Relaxed structures: V4GaGeC2

In V4GaGeC2, every V atom was replaced by Mo, Hf or W. Each began in the structure of V4GaGeC2, and the atoms and the lattice relaxed within its symmetry.

W4GaGeC2 (P-6m2), relaxed in PBEsol:
{"group": "P-6m2", "cell": {"a": 3.089, "c": 12.707}, "sites": [["C", "2i", "2/3", "1/3", 0.2532], ["Ga", "1a", 0, 0, 0], ["Ge", "1d", "1/3", "2/3", 0.5], ["W", "2g", 0, 0, 0.3435], ["W", "2h", "1/3", "2/3", 0.1643]]}

W4GaGeC2 (P-6m2), held on the lattice of V4GaGeC2, relaxed in r2SCAN:
{"group": "P-6m2", "cell": {"a": 2.958, "c": 12.406}, "sites": [["C", "2i", "2/3", "1/3", 0.2519], ["Ga", "1a", 0, 0, 0], ["Ge", "1d", "1/3", "2/3", 0.5], ["W", "2g", 0, 0, 0.3465], ["W", "2h", "1/3", "2/3", 0.1585]]}

W4GaGeC2 (P-6m2), held on the lattice of V4GaGeC2, relaxed in PBEsol:
{"group": "P-6m2", "cell": {"a": 2.933, "c": 12.404}, "sites": [["C", "2i", "2/3", "1/3", 0.2516], ["Ga", "1a", 0, 0, 0], ["Ge", "1d", "1/3", "2/3", 0.5], ["W", "2g", 0, 0, 0.3465], ["W", "2h", "1/3", "2/3", 0.1577]]}
